Relaxed structures from a DFT study of acetone adsorbed on bare C54-TiSi2(001)

They can include metastable forms and reference structures, such as a clean host or a free molecule. Learned potentials proposed many of the starting structures, and made any amorphous part.

A slab (3 C, 6 H, 1 O, 64 Si and 32 Ti atoms), relaxed in r2SCAN+rVV10 with the first 48 atoms held:
106
Lattice="12.5473 0 0 -1.763 12.492 0 0 0 27" pbc="T T F"
Si 4.962 0.254 5
Ti 2.242 0.781 5
Si 12.07 1.307 5
Si 9.447 1.816 5
Ti 6.727 2.342 5
Si 4.008 2.869 5
Si 1.384 3.377 5
Ti 11.212 3.904 5
Si 8.493 4.43 5
Si 5.869 4.939 5
Ti 3.15 5.465 5
Si 0.43 5.992 5
Si 10.354 6.5 5
Ti 7.635 7.027 5
Si 4.915 7.553 5
Si 2.292 8.062 5
Ti -0.428 8.588 5
Si 9.4 9.115 5
Si 6.776 9.623 5
Ti 4.057 10.15 5
Si 1.337 10.676 5
Si -1.286 11.184 5
Ti 8.542 11.711 5
Si 5.822 12.238 5
Ti 0 0 7.127
Si 9.828 0.527 7.127
Si 7.204 1.035 7.127
Ti 4.485 1.562 7.127
Si 1.765 2.088 7.127
Si 11.689 2.596 7.127
Ti 8.97 3.123 7.127
Si 6.25 3.65 7.127
Si 3.627 4.158 7.127
Ti 0.907 4.684 7.127
Si 10.735 5.211 7.127
Si 8.112 5.719 7.127
Ti 5.392 6.246 7.127
Si 2.673 6.773 7.127
Si 0.049 7.281 7.127
Ti 9.877 7.808 7.127
Si 7.157 8.334 7.127
Si 4.534 8.842 7.127
Ti 1.815 9.369 7.127
Si -0.905 9.896 7.127
Si 9.019 10.404 7.127
Ti 6.299 10.931 7.127
Si 3.58 11.457 7.127
Si 0.956 11.965 7.127
Ti 11.656 6.258 9.241
Si 6.286 7.327 9.224
Ti 8.096 9.369 9.238
Ti 4.517 12.484 9.233
Si 3.549 0.55 9.271
Si 0.916 1.054 9.258
Ti 10.762 1.564 9.342
Si 8.043 2.071 9.296
Si 5.428 2.575 9.328
Ti 2.68 3.123 9.292
Si -0.036 3.71 9.282
Si 9.896 4.18 9.282
Si 4.473 5.193 9.287
Si 1.848 5.706 9.274
Si 8.932 6.818 9.294
Ti 3.6 7.812 9.3
Si 0.889 8.312 9.26
Si 10.825 8.803 9.29
Si 5.356 9.93 9.292
Si 2.737 10.421 9.26
Ti 0.026 10.933 9.334
Si 9.878 11.421 9.258
Si 7.249 11.911 9.28
Ti 7.194 4.657 9.415
Si 6.668 6.242 11.29
Si 11.29 0.058 11.379
Ti 8.598 0.712 11.378
Si 5.923 1.224 11.404
Si 3.272 1.757 11.392
Ti 0.385 2.388 11.368
Si 10.221 3.031 11.421
Si 2.143 4.481 11.383
Si -0.479 5.045 11.447
Ti 9.383 5.535 11.407
Si 4.108 6.402 11.386
Ti 1.413 7.02 11.408
Ti 5.771 8.612 11.402
Si 3.108 9.258 11.369
Si 0.564 9.464 11.375
Ti 10.407 10.114 11.396
Si 4.959 11.264 11.431
Ti 2.237 11.726 11.393
Si -0.488 12.442 11.39
Si 11.26 7.45 11.456
Si 8.518 8.182 11.456
Si 7.644 10.545 11.452
Si 7.765 3.176 11.646
Ti 4.952 3.909 11.587
O 5.79 3.967 13.244
H 7.912 5.68 13.423
C 7.154 3.618 13.476
H 6.617 1.604 14.07
C 7.93 4.787 14.071
H 8.966 4.494 14.263
C 7.207 2.445 14.44
H 8.239 2.112 14.588
H 7.489 5.115 15.019
H 6.798 2.743 15.411

A slab (3 C, 6 H, 1 O, 64 Si and 32 Ti atoms), relaxed in r2SCAN+rVV10 with the first 48 atoms held:
106
Lattice="12.5473 0 0 -1.763 12.492 0 0 0 27" pbc="T T F"
Si 4.962 0.254 5
Ti 2.242 0.781 5
Si 12.07 1.307 5
Si 9.447 1.816 5
Ti 6.727 2.342 5
Si 4.008 2.869 5
Si 1.384 3.377 5
Ti 11.212 3.904 5
Si 8.493 4.43 5
Si 5.869 4.939 5
Ti 3.15 5.465 5
Si 0.43 5.992 5
Si 10.354 6.5 5
Ti 7.635 7.027 5
Si 4.915 7.553 5
Si 2.292 8.062 5
Ti -0.428 8.588 5
Si 9.4 9.115 5
Si 6.776 9.623 5
Ti 4.057 10.15 5
Si 1.337 10.676 5
Si -1.286 11.184 5
Ti 8.542 11.711 5
Si 5.822 12.238 5
Ti 0 0 7.127
Si 9.828 0.527 7.127
Si 7.204 1.035 7.127
Ti 4.485 1.562 7.127
Si 1.765 2.088 7.127
Si 11.689 2.596 7.127
Ti 8.97 3.123 7.127
Si 6.25 3.65 7.127
Si 3.627 4.158 7.127
Ti 0.907 4.684 7.127
Si 10.735 5.211 7.127
Si 8.112 5.719 7.127
Ti 5.392 6.246 7.127
Si 2.673 6.773 7.127
Si 0.049 7.281 7.127
Ti 9.877 7.808 7.127
Si 7.157 8.334 7.127
Si 4.534 8.842 7.127
Ti 1.815 9.369 7.127
Si -0.905 9.896 7.127
Si 9.019 10.404 7.127
Ti 6.299 10.931 7.127
Si 3.58 11.457 7.127
Si 0.956 11.965 7.127
Si 0.918 1.054 9.236
Ti 2.701 3.126 9.238
Si 4.482 5.189 9.238
Ti -0.88 6.257 9.248
Ti 8.083 9.376 9.23
Ti 4.495 12.47 9.231
Si 3.523 0.571 9.275
Si 8.111 2.012 9.319
Si 5.417 2.545 9.278
Si -0.017 3.706 9.278
Si 1.869 5.675 9.281
Si 8.931 6.851 9.287
Si 6.301 7.3 9.258
Ti 3.598 7.816 9.33
Si 0.903 8.309 9.254
Si 10.819 8.811 9.289
Si 5.357 9.936 9.287
Si 2.719 10.431 9.252
Ti 0.025 10.926 9.325
Si 9.867 11.45 9.261
Si 7.239 11.908 9.281
Ti 10.763 1.585 9.385
Si 9.848 4.192 9.353
Ti 7.193 4.658 9.395
Ti 0.487 2.358 11.347
Si 11.245 0.069 11.372
Si 3.178 1.942 11.432
Si 7.303 2.893 11.413
Ti 4.946 3.887 11.357
Si 2.239 4.335 11.434
Ti 9.466 5.679 11.403
Si 6.669 6.194 11.369
Si 4.143 6.318 11.361
Ti 1.481 7.004 11.38
Si 11.32 7.513 11.439
Ti 5.739 8.605 11.386
Si 3.069 9.327 11.393
Si 0.531 9.418 11.389
Ti 10.394 10.127 11.389
Si 4.852 11.213 11.424
Ti 2.131 11.739 11.376
Si -0.555 12.395 11.361
Ti 8.449 0.593 11.458
Si 5.695 1.098 11.48
Si 10.655 3.311 11.512
Si -0.336 5.131 11.511
Si 8.472 8.237 11.46
Si 7.637 10.559 11.453
O 8.386 2.334 12.705
C 9.573 3.069 13.144
H 8.377 4.925 13.141
H 10.561 1.254 13.805
C 9.123 4.388 13.764
H 9.98 5.034 13.982
C 10.262 2.229 14.201
H 11.161 2.739 14.555
H 8.58 4.225 14.702
H 9.595 2.069 15.055

A slab (3 C, 6 H, 1 O, 64 Si and 32 Ti atoms), relaxed in rev-vdW-DF2 with the first 48 atoms held:
106
Lattice="12.6175 0 0 -1.7729 12.5619 0 0 0 27.1512" pbc="T T F"
Si 4.99 0.255 5.028
Ti 2.255 0.785 5.028
Si 12.138 1.314 5.028
Si 9.5 1.826 5.028
Ti 6.765 2.355 5.028
Si 4.03 2.885 5.028
Si 1.392 3.396 5.028
Ti 11.275 3.926 5.028
Si 8.541 4.455 5.028
Si 5.902 4.967 5.028
Ti 3.168 5.496 5.028
Si 0.432 6.026 5.028
Si 10.412 6.536 5.028
Ti 7.678 7.066 5.028
Si 4.942 7.595 5.028
Si 2.305 8.107 5.028
Ti -0.43 8.636 5.028
Si 9.453 9.166 5.028
Si 6.814 9.677 5.028
Ti 4.08 10.207 5.028
Si 1.344 10.736 5.028
Si -1.293 11.247 5.028
Ti 8.59 11.777 5.028
Si 5.855 12.306 5.028
Ti 0 0 7.167
Si 9.883 0.53 7.167
Si 7.244 1.041 7.167
Ti 4.51 1.571 7.167
Si 1.775 2.1 7.167
Si 11.755 2.611 7.167
Ti 9.02 3.141 7.167
Si 6.285 3.67 7.167
Si 3.647 4.181 7.167
Ti 0.912 4.71 7.167
Si 10.795 5.24 7.167
Si 8.157 5.751 7.167
Ti 5.422 6.281 7.167
Si 2.688 6.811 7.167
Si 0.049 7.322 7.167
Ti 9.932 7.852 7.167
Si 7.197 8.381 7.167
Si 4.559 8.892 7.167
Ti 1.825 9.421 7.167
Si -0.91 9.951 7.167
Si 9.069 10.462 7.167
Ti 6.334 10.992 7.167
Si 3.6 11.521 7.167
Si 0.961 12.032 7.167
Si 3.574 0.539 9.319
Si 0.923 1.04 9.315
Si 8.103 2.07 9.335
Si 5.456 2.555 9.339
Ti 2.712 3.144 9.347
Si -0.028 3.711 9.321
Si 9.932 4.185 9.328
Si 4.512 5.225 9.315
Si 1.846 5.743 9.317
Ti 11.723 6.29 9.314
Si 8.984 6.857 9.326
Si 6.326 7.35 9.315
Si 0.903 8.367 9.308
Si 10.867 8.869 9.335
Ti 8.131 9.421 9.289
Si 5.393 9.994 9.347
Si 2.741 10.475 9.309
Si 9.912 11.523 9.305
Ti 4.531 12.551 9.296
Ti 7.222 4.706 9.372
Ti 3.622 7.849 9.371
Ti 0.011 10.998 9.379
Si 7.28 11.997 9.363
Ti 10.828 1.59 9.457
Si 3.233 1.758 11.445
Ti 0.494 2.401 11.405
Si 7.815 3.282 11.439
Ti 5.021 3.883 11.429
Ti 9.408 5.542 11.426
Si 6.705 6.183 11.442
Ti 1.396 7.058 11.444
Si 3.119 9.311 11.436
Si 0.531 9.529 11.435
Ti 10.426 10.215 11.434
Ti 2.229 11.778 11.449
Ti 8.587 0.726 11.533
Si 5.885 1.228 11.51
Si 2.191 4.533 11.46
Si -0.489 4.97 11.483
Si 4.136 6.364 11.457
Si 11.233 7.551 11.498
Si 8.608 8.199 11.503
Ti 5.832 8.673 11.453
Si 7.747 10.629 11.495
Si 4.968 11.342 11.522
Si -0.56 12.449 11.472
Si 11.236 0.117 11.558
Si 10.38 3.078 11.655
O 10.252 0.728 12.981
H 0.096 1.707 13.418
C 10.527 2.115 13.402
C 11.916 2.2 14.029
H 8.458 2.391 14.038
H -0.425 3.244 14.237
C 9.48 2.493 14.437
H 9.609 3.543 14.745
H 11.963 1.629 14.974
H 9.571 1.85 15.33

A slab (3 C, 6 H, 1 O, 64 Si and 32 Ti atoms), relaxed in vdW-DF2 with the first 48 atoms held:
106
Lattice="12.8861 0 0 -1.8106 12.8293 0 0 0 27.729" pbc="T T F"
Si 5.096 0.261 5.135
Ti 2.303 0.802 5.135
Si 12.396 1.342 5.135
Si 9.702 1.865 5.135
Ti 6.909 2.405 5.135
Si 4.116 2.946 5.135
Si 1.421 3.468 5.135
Ti 11.515 4.009 5.135
Si 8.722 4.55 5.135
Si 6.028 5.072 5.135
Ti 3.235 5.613 5.135
Si 0.442 6.154 5.135
Si 10.634 6.676 5.135
Ti 7.841 7.217 5.135
Si 5.048 7.757 5.135
Si 2.354 8.28 5.135
Ti -0.44 8.82 5.135
Si 9.654 9.361 5.135
Si 6.959 9.883 5.135
Ti 4.166 10.424 5.135
Si 1.373 10.964 5.135
Si -1.321 11.486 5.135
Ti 8.773 12.027 5.135
Si 5.979 12.568 5.135
Ti 0 0 7.319
Si 10.093 0.541 7.319
Si 7.399 1.063 7.319
Ti 4.606 1.604 7.319
Si 1.813 2.144 7.319
Si 12.005 2.666 7.319
Ti 9.212 3.207 7.319
Si 6.419 3.749 7.319
Si 3.725 4.27 7.319
Ti 0.931 4.811 7.319
Si 11.025 5.352 7.319
Si 8.331 5.873 7.319
Ti 5.538 6.415 7.319
Si 2.745 6.956 7.319
Si 0.05 7.478 7.319
Ti 10.144 8.019 7.319
Si 7.35 8.559 7.319
Si 4.656 9.081 7.319
Ti 1.864 9.622 7.319
Si -0.929 10.163 7.319
Si 9.262 10.685 7.319
Ti 6.469 11.226 7.319
Si 3.677 11.766 7.319
Si 0.982 12.288 7.319
Si 1.752 5.945 9.445
Si 2.712 10.744 9.439
Si 3.648 0.643 9.475
Si 0.973 1.045 9.524
Si 8.3 2.079 9.49
Si 5.576 2.595 9.5
Si -0.028 3.812 9.533
Si 10.168 4.222 9.474
Si 4.689 5.325 9.488
Ti 11.957 6.401 9.529
Si 9.198 6.985 9.496
Ti 3.654 8.059 9.544
Si 0.87 8.613 9.491
Si 11.139 9.086 9.459
Si 5.687 10.125 9.462
Si 10.086 11.757 9.529
Si 7.436 12.25 9.513
Ti 11.092 1.612 9.622
Ti 2.744 3.278 9.58
Ti 7.379 4.777 9.57
Si 6.431 7.444 9.566
Ti 8.36 9.587 9.57
Ti 0.041 11.263 9.571
Ti 4.64 12.782 9.554
Si 3.246 5.866 11.382
Si 3.961 10.079 11.45
Ti 8.809 0.689 11.64
Ti 0.505 2.466 11.58
Si 8.035 3.202 11.626
Ti 5.21 3.999 11.642
Ti 9.481 5.487 11.557
Ti 1.016 7.217 11.591
Ti 6.26 8.971 11.632
Ti 10.836 10.392 11.582
Ti 2.346 12.148 11.603
Si 5.974 1.45 11.715
Si 3.408 1.792 11.67
Si 1.399 9.744 11.749
Si -0.425 12.737 11.732
Si 11.815 0.114 11.792
Si -0.696 4.932 11.831
Si 6.696 6.357 11.77
Si 8.843 7.946 11.766
Si 10.549 3.042 11.955
Si 11.392 7.134 12.213
Si 8.413 10.182 12.297
Si 4.91 12.134 12.464
Si 2.642 3.824 12.568
O 10.551 0.528 13.041
C 10.641 1.943 13.652
H -0.023 1.97 13.837
H 8.5 1.865 14.162
C 11.951 2.07 14.443
C 9.467 2.053 14.634
H 11.994 3.048 14.928
H 9.432 3.061 15.057
H 12.019 1.289 15.21
H 9.585 1.334 15.451

A slab (3 C, 6 H, 1 O, 64 Si and 32 Ti atoms), relaxed in optB88-vdW with the first 48 atoms held:
106
Lattice="12.6778 0 0 -1.7814 12.6219 0 0 0 27.2808" pbc="T T F"
Si 5.014 0.257 5.052
Ti 2.265 0.789 5.052
Si 12.195 1.321 5.052
Si 9.545 1.835 5.052
Ti 6.797 2.366 5.052
Si 4.05 2.899 5.052
Si 1.398 3.412 5.052
Ti 11.329 3.945 5.052
Si 8.581 4.476 5.052
Si 5.93 4.99 5.052
Ti 3.183 5.522 5.052
Si 0.434 6.054 5.052
Si 10.462 6.568 5.052
Ti 7.714 7.1 5.052
Si 4.966 7.632 5.052
Si 2.316 8.146 5.052
Ti -0.433 8.677 5.052
Si 9.498 9.21 5.052
Si 6.847 9.723 5.052
Ti 4.099 10.256 5.052
Si 1.351 10.787 5.052
Si -1.299 11.3 5.052
Ti 8.631 11.833 5.052
Si 5.883 12.365 5.052
Ti 0 0 7.201
Si 9.93 0.532 7.201
Si 7.279 1.046 7.201
Ti 4.532 1.578 7.201
Si 1.783 2.11 7.201
Si 11.811 2.623 7.201
Ti 9.063 3.156 7.201
Si 6.315 3.688 7.201
Si 3.665 4.201 7.201
Ti 0.916 4.733 7.201
Si 10.847 5.265 7.201
Si 8.196 5.779 7.201
Ti 5.448 6.311 7.201
Si 2.701 6.843 7.201
Si 0.049 7.357 7.201
Ti 9.98 7.889 7.201
Si 7.231 8.421 7.201
Si 4.581 8.934 7.201
Ti 1.834 9.466 7.201
Si -0.914 9.999 7.201
Si 9.113 10.512 7.201
Ti 6.364 11.045 7.201
Si 3.617 11.576 7.201
Si 0.966 12.089 7.201
Ti 2.723 3.158 9.33
Si 4.547 5.237 9.349
Ti 11.785 6.313 9.342
Ti 8.171 9.464 9.323
Si 9.96 11.581 9.344
Ti 4.545 12.616 9.327
Si 3.572 0.591 9.378
Si 0.92 1.068 9.358
Si 8.147 2.064 9.369
Si 5.487 2.558 9.381
Si -0.036 3.736 9.372
Si 9.987 4.199 9.363
Ti 7.265 4.73 9.431
Si 1.864 5.726 9.379
Si 9.027 6.897 9.366
Si 6.348 7.394 9.354
Ti 3.636 7.89 9.432
Si 0.923 8.386 9.354
Si 10.924 8.891 9.383
Si 5.413 10.059 9.383
Si 2.729 10.54 9.352
Ti 0.009 11.05 9.448
Si 7.318 12.046 9.41
Ti 10.875 1.597 9.501
Ti 0.49 2.44 11.464
Si 7.89 3.246 11.473
Ti 5.115 3.907 11.466
Ti 9.411 5.555 11.452
Si 4.154 6.345 11.496
Si 6.703 6.269 11.499
Ti 1.427 7.032 11.478
Ti 5.838 8.74 11.476
Si 3.116 9.428 11.5
Si 0.559 9.498 11.503
Ti 10.501 10.262 11.465
Ti 2.184 11.874 11.471
Si -0.598 12.549 11.517
Si 11.295 0.108 11.612
Ti 8.624 0.709 11.573
Si 5.896 1.198 11.576
Si 3.22 1.958 11.563
Si 2.365 4.36 11.591
Si -0.537 5.052 11.562
Si 11.29 7.513 11.582
Si 8.661 8.251 11.562
Si 7.807 10.643 11.558
Si 4.941 11.44 11.598
Si 10.432 3.108 11.721
O 10.305 0.73 13.021
H 0.088 1.755 13.497
C 10.571 2.12 13.46
C 11.951 2.203 14.11
H 8.495 2.361 14.085
H 12.205 3.242 14.351
C 9.51 2.475 14.491
H 9.622 3.52 14.808
H 11.99 1.607 15.035
H 9.603 1.828 15.375

The free adsorbate (3 C, 6 H and 1 O atoms), relaxed in optB88-vdW:
10
pbc="F F F"
C 1.268 0.255 -0.096
C 0.06 -0.614 0.186
C -1.296 0.039 0.008
O 0.172 -1.775 0.536
H 1.207 0.681 -1.106
H 1.288 1.103 0.602
H 2.185 -0.327 0.009
H -1.36 0.962 0.598
H -2.089 -0.65 0.305
H -1.434 0.327 -1.042

A slab (64 Si and 32 Ti atoms), relaxed in vdW-DF2 with the first 48 atoms held:
96
Lattice="12.8861 0 0 -1.8106 12.8293 0 0 0 27.729" pbc="T T F"
Si 5.096 0.261 5.135
Ti 2.303 0.802 5.135
Si 12.396 1.342 5.135
Si 9.702 1.865 5.135
Ti 6.909 2.405 5.135
Si 4.116 2.946 5.135
Si 1.421 3.468 5.135
Ti 11.515 4.009 5.135
Si 8.722 4.55 5.135
Si 6.028 5.072 5.135
Ti 3.235 5.613 5.135
Si 0.442 6.154 5.135
Si 10.634 6.676 5.135
Ti 7.841 7.217 5.135
Si 5.048 7.757 5.135
Si 2.354 8.28 5.135
Ti -0.44 8.82 5.135
Si 9.654 9.361 5.135
Si 6.959 9.883 5.135
Ti 4.166 10.424 5.135
Si 1.373 10.964 5.135
Si -1.321 11.486 5.135
Ti 8.773 12.027 5.135
Si 5.979 12.568 5.135
Ti 0 0 7.319
Si 10.093 0.541 7.319
Si 7.399 1.063 7.319
Ti 4.606 1.604 7.319
Si 1.813 2.144 7.319
Si 12.005 2.666 7.319
Ti 9.212 3.207 7.319
Si 6.419 3.749 7.319
Si 3.725 4.27 7.319
Ti 0.931 4.811 7.319
Si 11.025 5.352 7.319
Si 8.331 5.873 7.319
Ti 5.538 6.415 7.319
Si 2.745 6.956 7.319
Si 0.05 7.478 7.319
Ti 10.144 8.019 7.319
Si 7.35 8.559 7.319
Si 4.656 9.081 7.319
Ti 1.864 9.622 7.319
Si -0.929 10.163 7.319
Si 9.262 10.685 7.319
Ti 6.469 11.226 7.319
Si 3.677 11.766 7.319
Si 0.982 12.288 7.319
Si 11.121 9.028 9.396
Si 3.568 0.626 9.529
Si 8.271 2.146 9.488
Si 5.56 2.602 9.491
Si 10.18 4.187 9.49
Si 4.672 5.341 9.485
Si 1.744 5.956 9.482
Ti 11.968 6.414 9.539
Si 9.19 6.962 9.473
Si 6.466 7.446 9.539
Ti 3.704 8.034 9.512
Si 0.941 8.649 9.541
Si 5.708 10.112 9.485
Si 2.718 10.733 9.464
Si 10.284 11.644 9.457
Si 7.331 12.266 9.492
Si 0.957 1.029 9.573
Ti 11.086 1.559 9.56
Ti 2.743 3.261 9.602
Si -0.011 3.817 9.562
Ti 7.365 4.796 9.573
Ti 8.363 9.624 9.599
Ti 0.026 11.273 9.56
Ti 4.651 12.802 9.569
Si 3.291 5.984 11.401
Si 4.077 10.124 11.382
Si 8.916 12.023 11.423
Ti 9.504 5.487 11.545
Ti 8.704 0.765 11.596
Ti 5.139 3.986 11.611
Ti 1.001 7.296 11.63
Ti 10.972 10.121 11.592
Ti 2.364 12.104 11.631
Si 5.858 1.463 11.692
Ti 0.532 2.508 11.682
Si 10.534 3.03 11.657
Si 7.989 3.243 11.678
Si 6.602 6.322 11.727
Si 9.013 8.003 11.662
Ti 6.307 8.9 11.656
Si 0.872 9.946 11.737
Si 3.319 1.708 11.792
Si -0.622 4.961 11.826
Si -1.392 12.689 11.75
Si 11.389 7.117 12.258
Si 2.632 3.838 12.481
Si 4.871 12.191 12.499
Si 8.459 10.032 12.717
